Relaxed point defects in Cu2HgSnTe4 (I-42m)

Each is one defect in a periodic cell, named by the atoms that it adds and removes. Nearby atoms may have rearranged, and its site needn't be the most stable one. Unless it was free, the lattice is the bulk crystal's, which may come from another functional.

One interstitial Na atom (Cu12Hg6NaSn6Te24, charge -1), relaxed in r2SCAN:
49
Lattice="3.1295 -9.3886 -6.182 3.1295 9.3886 -6.182 9.3886 -3.1295 6.182" pbc="T T T"
Cu 6.336 -3.191 -9.246
Cu 9.402 -0.03 -9.21
Cu 6.269 3.09 -9.244
Te 4.807 -1.515 -8.026
Te 7.864 -4.721 -7.876
Te 10.952 -1.597 -7.884
Te 7.834 1.535 -7.895
Te 4.71 4.652 -7.917
Sn 6.274 -6.293 -6.197
Hg 3.319 -3.048 -6.229
Sn 6.24 6.231 -6.174
Hg 15.614 -3.201 -6.137
Sn 12.49 -0.052 -6.128
Sn 6.251 0.009 -6.144
Hg 9.35 3.14 -6.092
Hg 9.407 -3.215 -6.044
Te 7.798 -7.86 -4.418
Te 4.717 -4.763 -4.435
Te 14.061 -1.588 -4.378
Te 7.81 -1.526 -4.388
Te 10.98 1.54 -4.386
Te 4.726 1.6 -4.412
Te 7.79 4.744 -4.364
Te 4.738 7.787 -4.388
Te 10.868 -4.693 -4.201
Cu 3.105 0.046 -3.162
Cu 6.252 -3.149 -3.127
Cu 12.489 -3.103 -3.007
Cu 9.37 0.025 -3.033
Cu 6.289 3.118 -3.027
Cu 9.281 -6.299 -2.898
Te 11.329 4.983 -2.204
Te 4.57 -1.652 -1.87
Te 7.744 -4.667 -1.686
Te 10.93 -1.545 -1.707
Te 1.585 1.53 -1.724
Te 7.934 1.682 -1.697
Te 10.946 -7.861 -1.628
Hg 6.185 -0.078 -0.27
Sn 9.693 3.599 -0.124
Sn 9.383 -3.125 0
Hg 12.425 0.051 0.091
Na 7.828 1.654 1.442
Te 11.043 -4.699 1.64
Te 7.805 -1.489 1.671
Te 10.929 1.6 1.839
Cu 9.549 -6.34 2.975
Cu 6.242 -3.034 3.043
Cu 9.405 -0.033 3.186

One interstitial Na atom (Cu32Hg16NaSn16Te64, charge +1), relaxed in r2SCAN:
129
Lattice="0 -12.5181 -12.3641 -12.5181 0 -12.3641 12.5181 0 -12.3641" pbc="T T T"
Te 1.535 -10.984 -32.674
Hg -3.145 -9.395 -30.885
Hg 3.02 -9.486 -30.806
Te -1.549 -10.975 -29.144
Te 4.72 -10.986 -29.123
Te 1.528 -7.791 -29.12
Cu -3.098 -6.287 -27.868
Cu -0.008 -9.398 -27.808
Cu 6.26 -9.389 -27.809
Cu 3.131 -6.258 -27.803
Te -4.69 -10.939 -26.5
Te 1.574 -10.946 -26.482
Te 7.841 -10.944 -26.488
Te -1.579 -7.838 -26.481
Te 4.681 -7.841 -26.482
Te 1.575 -4.677 -26.486
Hg 6.249 -12.504 -24.709
Sn -3.123 -9.411 -24.75
Sn 3.123 -9.39 -24.734
Hg 0.006 -6.26 -24.706
Hg 6.255 -6.255 -24.708
Hg -0.042 -0.033 -24.685
Na -7.739 -7.738 -23.232
Te -7.869 -10.926 -22.986
Te -1.586 -10.924 -22.957
Te 4.67 -10.925 -22.963
Te 10.929 -10.926 -22.966
Te -4.641 -7.834 -22.967
Te 1.589 -7.844 -22.964
Te 7.841 -7.849 -22.966
Te -1.579 -4.664 -22.964
Te 4.667 -4.67 -22.965
Te 1.59 -1.581 -22.967
Cu 3.134 -12.514 -21.638
Cu 0.007 -9.386 -21.637
Cu 6.259 -9.389 -21.636
Cu 12.511 -9.389 -21.63
Cu 3.133 -6.261 -21.639
Cu 9.384 -6.265 -21.641
Cu -3.106 -6.245 -21.62
Cu -6.245 -3.111 -21.616
Cu 0.008 -3.124 -21.632
Cu 6.256 -3.132 -21.64
Cu -3.127 0.001 -21.636
Cu -6.235 -9.405 -21.546
Cu -9.404 -6.247 -21.532
Te -4.69 -10.995 -20.31
Te 1.557 -10.965 -20.31
Te 7.81 -10.97 -20.31
Te -1.535 -7.806 -20.3
Te 4.71 -7.81 -20.307
Te 10.953 -7.82 -20.304
Te -4.695 -4.699 -20.306
Te 1.555 -4.711 -20.31
Te 7.807 -4.712 -20.314
Te -1.552 -1.554 -20.307
Te 4.701 -1.562 -20.307
Te -7.829 -7.836 -20.162
Sn -6.284 -12.509 -18.565
Sn -0.001 -12.516 -18.567
Sn 6.255 -6.256 -18.555
Sn 12.515 -6.279 -18.561
Sn 6.267 -12.509 -18.544
Hg -3.143 -9.358 -18.543
Hg 3.129 -9.381 -18.532
Sn -6.224 -6.222 -18.517
Sn 0.005 -6.246 -18.546
Hg -9.362 -3.138 -18.54
Hg -3.122 -3.116 -18.514
Hg 3.117 -3.128 -18.526
Hg 9.375 -3.13 -18.546
Sn -0.014 -0.01 -18.543
Te -1.571 -10.98 -16.816
Te 4.714 -10.97 -16.786
Te -4.712 -7.803 -16.767
Te 1.546 -7.797 -16.785
Te 7.783 -7.807 -16.781
Te -7.807 -4.713 -16.768
Te -1.548 -4.718 -16.777
Te 4.703 -4.726 -16.785
Te 10.986 -4.718 -16.81
Te -4.719 -1.543 -16.776
Te 1.539 -1.544 -16.778
Te 7.794 -1.522 -16.811
Cu -0.032 -9.384 -15.507
Cu -0.004 -3.131 -15.454
Cu 6.237 -3.1 -15.508
Cu -3.131 -0.002 -15.451
Cu 6.234 -9.374 -15.433
Cu -3.122 -6.263 -15.445
Cu 3.139 -6.276 -15.436
Cu -6.255 -3.13 -15.449
Cu 3.124 -0.01 -15.443
Te 1.488 -11.038 -14.239
Te 7.934 -4.587 -14.248
Te -1.567 -7.846 -14.122
Te 4.669 -7.843 -14.056
Te -4.679 -4.686 -14.122
Te 1.575 -4.689 -14.132
Te -7.836 -1.577 -14.124
Te -1.578 -1.579 -14.121
Te 4.684 -1.585 -14.118
Te 10.943 -1.578 -14.147
Sn 2.981 -9.53 -12.483
Sn -3.134 -9.385 -12.373
Hg -0.021 -6.237 -12.352
Hg 6.482 -6.012 -12.426
Sn -9.388 -3.127 -12.372
Sn -3.134 -3.129 -12.374
Sn 3.101 -3.118 -12.385
Sn 9.418 -3.095 -12.359
Hg -6.244 -0.011 -12.356
Hg -0.01 -0.002 -12.343
Te 1.584 -7.867 -10.622
Te -1.598 -4.673 -10.599
Te 4.674 -4.638 -10.594
Te -4.678 -1.592 -10.604
Te 1.587 -1.583 -10.594
Te 7.843 -1.579 -10.603
Cu -0.012 -3.124 -9.292
Cu -9.385 -0.002 -9.27
Cu -3.12 -0.015 -9.295
Te 1.523 -4.695 -7.94
Te -1.549 -1.552 -7.949
Te 4.712 -1.538 -7.934
Te 1.536 -1.566 -4.451
Cu 0.002 -3.136 -3.102
Cu -3.136 0.001 -3.101
Cu 3.142 -0.04 -3.141
